Relaxed crystal structures

AlRh3V4O16 (C2/m), relaxed in r2SCAN:
{"group": "I2/m", "cell": {"a": 8.295, "b": 5.541, "c": 12.193, "beta": 90}, "sites": [["Al", "2a", 0, 0, 0], ["Rh", "2c", 0.5, 0.5, 0], ["Rh", "4i", -0.0012, 0, 0.2468], ["V", "4i", 0.3514, 0, 0.1243], ["V", "4i", 0.3577, 0, 0.6242], ["O", "4i", 0.2276, 0, 0.0182], ["O", "4i", 0.2365, 0, 0.2355], ["O", "4i", 0.2368, 0, 0.5166], ["O", "4i", 0.2397, 0, 0.7338], ["O", "8j", 0.4784, 0.2637, 0.1259], ["O", "8j", 0.4785, 0.2699, 0.6173]]}

AlRh2V3O12 (C2/m), relaxed in r2SCAN:
{"group": "I2/m", "cell": {"a": 10.256, "b": 5.534, "c": 18.193, "beta": 126.24}, "sites": [["Al", "2a", 0, 0, 0], ["Al", "2c", 0.5, 0.5, 0], ["Rh", "4i", -0.0001, 0, 0.1648], ["Rh", "4i", -0.0014, 0, 0.3347], ["V", "4i", 0.3527, 0, 0.2003], ["V", "4i", 0.3543, 0, 0.5342], ["V", "4i", 0.3575, 0, 0.8706], ["O", "4i", 0.2278, 0, 0.0878], ["O", "4i", 0.2387, 0, 0.2371], ["O", "4i", 0.2365, 0, 0.4215], ["O", "4i", 0.23, 0, 0.5639], ["O", "4i", 0.2402, 0, 0.7577], ["O", "4i", 0.2374, 0, 0.903], ["O", "8j", 0.4799, 0.2642, 0.2431], ["O", "8j", 0.4775, 0.2684, 0.5709], ["O", "8j", 0.4788, 0.2698, 0.915]]}

ScRh3V4O16 (C2/m), relaxed in r2SCAN:
{"group": "I2/m", "cell": {"a": 8.393, "b": 5.619, "c": 12.411, "beta": 90.21}, "sites": [["Sc", "2a", 0, 0, 0], ["Rh", "2c", 0.5, 0.5, 0], ["Rh", "4i", 0.0021, 0, 0.2496], ["V", "4i", 0.358, 0, 0.1259], ["V", "4i", 0.3523, 0, 0.6298], ["O", "4i", 0.2481, 0, 0.016], ["O", "4i", 0.2369, 0, 0.2317], ["O", "4i", 0.2359, 0, 0.5208], ["O", "4i", 0.2324, 0, 0.7352], ["O", "8j", 0.4775, 0.2671, 0.1259], ["O", "8j", 0.4769, 0.2578, 0.6284]]}

Al2RhV3O12 (C2/m), relaxed in r2SCAN:
{"group": "I2/m", "cell": {"a": 10.101, "b": 5.514, "c": 17.799, "beta": 125.97}, "sites": [["Rh", "2a", 0, 0, 0], ["Rh", "2c", 0.5, 0.5, 0], ["Al", "4i", 0.0008, 0, 0.1688], ["Al", "4i", 0.0021, 0, 0.3324], ["V", "4i", 0.3579, 0, 0.203], ["V", "4i", 0.3569, 0, 0.5366], ["V", "4i", 0.3536, 0, 0.8668], ["O", "4i", 0.2413, 0, 0.0882], ["O", "4i", 0.2314, 0, 0.2328], ["O", "4i", 0.2319, 0, 0.422], ["O", "4i", 0.2408, 0, 0.5739], ["O", "4i", 0.2294, 0, 0.7527], ["O", "4i", 0.2316, 0, 0.9001], ["O", "8j", 0.4782, 0.2731, 0.2429], ["O", "8j", 0.4814, 0.268, 0.5823], ["O", "8j", 0.4797, 0.267, 0.9047]]}

AlRh7V8O32 (C2/m), relaxed in r2SCAN:
{"group": "I2/m", "cell": {"a": 8.327, "b": 5.548, "c": 24.601, "beta": 90}, "sites": [["Al", "2a", 0, 0, 0], ["Rh", "2c", 0.5, 0.5, 0], ["Rh", "4i", -0.0008, 0, 0.1227], ["Rh", "4i", 0.0005, 0, 0.2494], ["Rh", "4i", -0.0008, 0, 0.3753], ["V", "4i", 0.35, 0, 0.0616], ["V", "4i", 0.3548, 0, 0.313], ["V", "4i", 0.3574, 0, 0.5613], ["V", "4i", 0.354, 0, 0.8134], ["O", "4i", 0.2264, 0, 0.0091], ["O", "4i", 0.2361, 0, 0.1168], ["O", "4i", 0.2375, 0, 0.2587], ["O", "4i", 0.2355, 0, 0.3669], ["O", "4i", 0.2364, 0, 0.5081], ["O", "4i", 0.2385, 0, 0.6153], ["O", "4i", 0.2354, 0, 0.7594], ["O", "4i", 0.2375, 0, 0.868], ["O", "8j", 0.477, 0.2631, 0.0621], ["O", "8j", 0.4792, 0.266, 0.3137], ["O", "8j", 0.4781, 0.2699, 0.5583], ["O", "8j", 0.4784, 0.2657, 0.8125]]}

RhVO4 (Pnma), relaxed in r2SCAN:
{"group": "Pnma", "cell": {"a": 9.311, "b": 6.23, "c": 4.97}, "sites": [["Rh", "4a", 0, 0, 0], ["V", "4c", 0.182, 0.25, 0.4879], ["O", "4c", 0.1078, 0.25, 0.8243], ["O", "4c", 0.3716, 0.25, 0.4114], ["O", "8d", 0.12, 0.0366, 0.3253]]}

ScRh3V4O16 (C2/m), relaxed in LDA:
{"group": "I2/m", "cell": {"a": 8.282, "b": 5.553, "c": 12.219, "beta": 90.29}, "sites": [["Sc", "2a", 0, 0, 0], ["Rh", "2c", 0.5, 0.5, 0], ["Rh", "4i", 0.0027, 0, 0.2491], ["V", "4i", 0.3589, 0, 0.125], ["V", "4i", 0.3535, 0, 0.63], ["O", "4i", 0.2485, 0, 0.0135], ["O", "4i", 0.2353, 0, 0.2313], ["O", "4i", 0.2341, 0, 0.5205], ["O", "4i", 0.2299, 0, 0.7351], ["O", "8j", 0.478, 0.2701, 0.1259], ["O", "8j", 0.4789, 0.2588, 0.6289]]}

RhVO4 (Pnma), relaxed in LDA:
{"group": "Pnma", "cell": {"a": 9.186, "b": 6.158, "c": 4.9}, "sites": [["Rh", "4a", 0, 0, 0], ["V", "4c", 0.1834, 0.25, 0.4897], ["O", "4c", 0.1058, 0.25, 0.8268], ["O", "4c", 0.374, 0.25, 0.4085], ["O", "8d", 0.1204, 0.0367, 0.3217]]}

AlRh2V3O12 (Cmcm), relaxed in LDA:
{"group": "Cmcm", "cell": {"a": 16.457, "b": 8.177, "c": 5.998}, "sites": [["Al", "4a", 0, 0, 0], ["Rh", "8e", 0.334, 0, 0], ["V", "4c", 0, 0.3482, 0.25], ["V", "8g", 0.3351, 0.3596, 0.25], ["O", "8f", 0, 0.2272, 0.0309], ["O", "16h", 0.3344, 0.2364, 0.0324], ["O", "8g", 0.0873, 0.4781, 0.25], ["O", "8g", 0.2444, 0.4806, 0.25], ["O", "8g", 0.4254, 0.4798, 0.25]]}

AlRh5V6O24 (C2/m), relaxed in LDA:
{"group": "C2/m", "cell": {"a": 8.201, "b": 5.475, "c": 18.211, "beta": 90.01}, "sites": [["Al", "2a", 0, 0, 0], ["Rh", "2c", 0, 0, 0.5], ["Rh", "4i", 0.0001, 0, 0.1621], ["Rh", "4i", -0.0001, 0, 0.331], ["V", "4i", 0.355, 0, 0.0803], ["V", "4i", 0.3562, 0, 0.4155], ["V", "4i", 0.3562, 0, 0.7537], ["O", "4i", 0.2284, 0, 0.0106], ["O", "4i", 0.2366, 0, 0.1537], ["O", "4i", 0.2347, 0, 0.3433], ["O", "4i", 0.2349, 0, 0.4878], ["O", "4i", 0.2348, 0, 0.6815], ["O", "4i", 0.2348, 0, 0.826], ["O", "8j", 0.4787, 0.269, 0.0772], ["O", "8j", 0.4802, 0.2695, 0.4155], ["O", "8j", 0.4804, 0.2693, 0.7534]]}

InRh5V6O24 (C2/m), relaxed in LDA:
{"group": "I2/m", "cell": {"a": 10.355, "b": 5.515, "c": 18.598, "beta": 126.95}, "sites": [["In", "2a", 0, 0, 0], ["Rh", "2c", 0.5, 0.5, 0], ["Rh", "4i", 0.0005, 0, 0.169], ["Rh", "4i", 0.0008, 0, 0.3346], ["V", "4i", 0.3581, 0, 0.2032], ["V", "4i", 0.3534, 0, 0.5395], ["V", "4i", 0.3557, 0, 0.8675], ["O", "4i", 0.254, 0, 0.0935], ["O", "4i", 0.233, 0, 0.2312], ["O", "4i", 0.2354, 0, 0.4278], ["O", "4i", 0.2322, 0, 0.5689], ["O", "4i", 0.2323, 0, 0.7564], ["O", "4i", 0.2323, 0, 0.8957], ["O", "8j", 0.478, 0.2698, 0.2418], ["O", "8j", 0.4786, 0.2612, 0.5823], ["O", "8j", 0.4785, 0.2701, 0.9097]]}

InRh3V4O16 (P2/m), relaxed in r2SCAN:
{"group": "P2/m", "cell": {"a": 8.398, "b": 5.608, "c": 6.295, "beta": 90.16}, "sites": [["Rh", "1a", 0, 0, 0], ["Rh", "1c", 0, 0, 0.5], ["In", "1e", 0.5, 0.5, 0], ["Rh", "1h", 0.5, 0.5, 0.5], ["V", "2m", 0.3507, 0, 0.2629], ["V", "2n", 0.8599, 0.5, 0.2503], ["O", "2m", 0.2357, 0, 0.0468], ["O", "2m", 0.2336, 0, 0.473], ["O", "2n", 0.7547, 0.5, 0.0301], ["O", "2n", 0.7348, 0.5, 0.4552], ["O", "4o", 0.4751, 0.2588, 0.2628], ["O", "4o", 0.9791, 0.7684, 0.2513]]}
